Relaxed structures: Im-3m Ta(110) on R-3m SrSn2As2(0001)

8 cells of Ta(110) on 4 of SrSn2As2(0001), with [3-31] along [10-10]; the film is strained by +3.3% and −2.2% in the plane and −0.4% along its normal. The learned potential PET-MAD placed the film on the substrate, for up to three pairs of terminations. DFT then relaxed up to 6 Å on each side of the interface, with the rest of the substrate held and the rest of the film rigid, and the same atoms of each slab alone.

The interface (As16Sn16Sr8Ta40), relaxed in r2SCAN+rVV10:
80
Lattice="0 7.3261 0 -8.4595 0 0 0 0 40.32" pbc="T T F"
Sn -4.231 2.445 6.582
Sn -0.001 2.445 6.582
Sn -6.346 6.108 6.582
Sn -2.116 6.108 6.582
As -4.23 0.004 7.969
As 0 0.004 7.969
As -6.345 3.667 7.969
As -2.115 3.667 7.969
Sr -6.345 1.225 9.899
Sr -2.116 1.225 9.899
Sr -4.231 4.888 9.899
Sr -0.001 4.888 9.899
As -4.23 2.442 11.872
As 0 2.442 11.872
As -6.345 6.105 11.872
As -2.115 6.105 11.872
Sn -4.23 0 13.228
Sn 0 0 13.228
Sn -6.345 3.663 13.228
Sn -2.115 3.663 13.228
Sn -6.345 1.221 15.467
Sn -2.115 1.221 15.467
Sn -4.23 4.884 15.467
Sn 0 4.884 15.467
As -4.23 2.442 16.823
As 0 2.442 16.823
As -6.345 6.105 16.823
As -2.115 6.105 16.823
Sr -6.343 3.661 18.789
Sr -2.125 3.656 18.77
Sr -4.227 7.317 18.797
Sr -0.021 7.313 18.762
As -6.379 1.185 20.719
As -0.046 4.882 20.748
As -2.111 1.215 20.832
As -4.215 4.907 20.767
Sn -8.431 2.415 22.131
Sn -6.424 6.117 22.08
Sn -4.212 2.478 22.194
Sn -2.11 6.141 22.3
Ta -6.842 0.387 24.628
Ta -1.642 1.327 24.604
Ta -2.679 4.112 24.672
Ta -5.867 4.971 24.694
Ta -0.481 5.922 24.712
Ta -3.783 6.837 24.747
Ta -7.982 3.136 24.828
Ta -4.767 2.265 24.892
Ta -0.024 0.876 26.917
Ta -3.147 1.763 26.986
Ta -1.109 3.645 26.966
Ta -4.25 4.526 26.959
Ta -7.425 5.444 26.977
Ta -2.14 6.37 26.956
Ta -5.324 7.287 26.989
Ta -6.386 2.705 27.058
Ta -6.898 0.419 29.314
Ta -1.611 1.335 29.314
Ta -4.784 2.25 29.314
Ta -7.956 3.166 29.314
Ta -2.669 4.082 29.314
Ta -5.841 4.998 29.314
Ta -0.554 5.913 29.314
Ta -3.726 6.829 29.314
Ta -0.024 0.88 31.668
Ta -3.197 1.796 31.668
Ta -6.369 2.712 31.668
Ta -1.082 3.627 31.668
Ta -4.254 4.543 31.668
Ta -7.426 5.459 31.668
Ta -2.139 6.375 31.668
Ta -5.312 7.291 31.668
Ta -6.899 0.423 33.863
Ta -1.612 1.339 33.863
Ta -4.784 2.255 33.863
Ta -7.956 3.17 33.863
Ta -2.669 4.086 33.863
Ta -5.841 5.002 33.863
Ta -0.554 5.918 33.863
Ta -3.727 6.833 33.863

The strained slab of Im-3m Ta(110) alone (Ta40), relaxed in r2SCAN+rVV10:
40
Lattice="0 7.3261 0 -8.4595 0 0 0 0 22.4" pbc="T T F"
Ta -6.93 0.4 6.653
Ta -1.644 1.317 6.653
Ta -4.817 2.234 6.653
Ta -7.988 3.148 6.654
Ta -2.7 4.063 6.653
Ta -5.874 4.981 6.653
Ta -0.587 5.897 6.653
Ta -3.759 6.811 6.654
Ta -0.058 0.859 8.877
Ta -3.23 1.775 8.877
Ta -6.402 2.691 8.878
Ta -1.115 3.606 8.878
Ta -4.287 4.522 8.877
Ta -7.46 5.438 8.877
Ta -2.173 6.354 8.878
Ta -5.345 7.269 8.878
Ta -6.931 0.402 11.2
Ta -1.644 1.317 11.2
Ta -4.816 2.233 11.2
Ta -7.988 3.149 11.2
Ta -2.701 4.065 11.2
Ta -5.874 4.981 11.2
Ta -0.586 5.896 11.2
Ta -3.759 6.812 11.2
Ta -0.057 0.863 13.554
Ta -3.229 1.779 13.554
Ta -6.402 2.694 13.554
Ta -1.115 3.61 13.554
Ta -4.287 4.526 13.554
Ta -7.459 5.442 13.554
Ta -2.172 6.357 13.554
Ta -5.344 7.273 13.554
Ta -6.932 0.406 15.749
Ta -1.644 1.321 15.749
Ta -4.817 2.237 15.749
Ta -7.989 3.153 15.749
Ta -2.702 4.069 15.749
Ta -5.874 4.985 15.749
Ta -0.587 5.9 15.749
Ta -3.759 6.816 15.749
